Relaxed structures: Pnnm NiSb2(101) on P-6m2 MoP(10-10)

1 cell of NiSb2(101) on 4 of MoP(10-10), with [10-1] along [0001]; the film is strained by +2.6% and −1.3% in the plane and −0.3% along its normal. The learned potential PET-MAD placed the film on the substrate, for up to three pairs of terminations. DFT then relaxed up to 6 Å on each side of the interface, with the rest of the substrate held and the rest of the film rigid, and the same atoms of each slab alone.

The interface (20 Mo, 8 Ni, 20 P and 16 Sb atoms), relaxed in r2SCAN+rVV10:
64
Lattice="6.3599 0 0 0 6.4584 0 0 0 38.4" pbc="T T F"
Mo 3.179 3.227 7.14
Mo 6.359 3.227 7.14
Mo 3.179 6.456 7.14
Mo 6.359 6.456 7.14
P 1.589 1.611 7.844
P 4.769 1.611 7.844
P 1.589 4.84 7.844
P 4.769 4.84 7.844
Mo 3.179 1.614 9.748
Mo 6.359 1.614 9.748
Mo 3.179 4.843 9.748
Mo 6.359 4.843 9.748
P 1.587 0.001 10.673
P 4.767 0.001 10.673
P 1.587 3.23 10.673
P 4.767 3.23 10.673
Mo 0 0 12.54
Mo 3.18 0 12.54
Mo 0 3.229 12.54
Mo 3.18 3.229 12.54
P 1.59 1.615 13.472
P 4.77 1.615 13.472
P 1.59 4.844 13.472
P 4.77 4.844 13.472
Mo 3.175 1.614 15.335
Mo 6.357 1.614 15.333
Mo 3.177 4.844 15.333
Mo 6.355 4.844 15.335
P 4.763 0.006 16.256
P 1.585 3.232 16.265
P 4.765 3.226 16.265
P 1.583 6.452 16.256
Mo 6.357 0.019 18.081
Mo 3.176 3.238 18.104
Mo 6.356 3.217 18.104
Mo 3.177 6.437 18.081
P 1.592 1.6 19.042
P 4.772 4.856 19.041
P 4.75 1.658 19.264
P 1.569 4.798 19.263
Sb 2.332 0.733 21.302
Sb 5.511 5.719 21.303
Ni 4.62 1.578 21.609
Ni 1.439 4.875 21.608
Sb 0.455 2.616 22.424
Sb 3.634 3.836 22.424
Sb 4.605 0.689 24.124
Sb 1.425 5.762 24.125
Ni 0.517 1.627 24.823
Ni 3.697 4.824 24.823
Sb 2.819 2.513 25.49
Sb 5.999 3.938 25.491
Sb 0.486 0.666 27.221
Sb 3.666 5.784 27.219
Ni 2.735 1.584 27.973
Ni 5.915 4.868 27.977
Sb 5.047 2.544 28.404
Sb 1.866 3.905 28.405
Sb 1.789 0.692 30.296
Sb 4.972 5.756 30.299
Ni 4.046 1.663 30.447
Ni 0.867 4.787 30.451
Sb 6.231 2.577 31.333
Sb 3.051 3.873 31.33

The strained slab of Pnnm NiSb2(101) alone (8 Ni and 16 Sb atoms), relaxed in r2SCAN+rVV10:
24
Lattice="6.3599 0 0 0 6.4584 0 0 0 24" pbc="T T F"
Sb 2.618 0.657 6.958
Sb 5.798 5.794 6.959
Ni 4.807 1.558 7.697
Ni 1.627 4.893 7.698
Sb 0.746 2.521 8.076
Sb 3.926 3.929 8.076
Sb 4.593 0.634 9.934
Sb 1.412 5.817 9.935
Ni 0.491 1.64 10.569
Ni 3.671 4.811 10.569
Sb 2.791 2.509 11.23
Sb 5.971 3.943 11.232
Sb 0.405 0.666 12.952
Sb 3.584 5.785 12.95
Ni 2.654 1.585 13.705
Ni 5.834 4.868 13.708
Sb 4.965 2.545 14.135
Sb 1.785 3.906 14.137
Sb 1.708 0.693 16.028
Sb 4.891 5.757 16.03
Ni 3.965 1.663 16.178
Ni 0.786 4.787 16.182
Sb 6.149 2.577 17.064
Sb 2.97 3.873 17.061
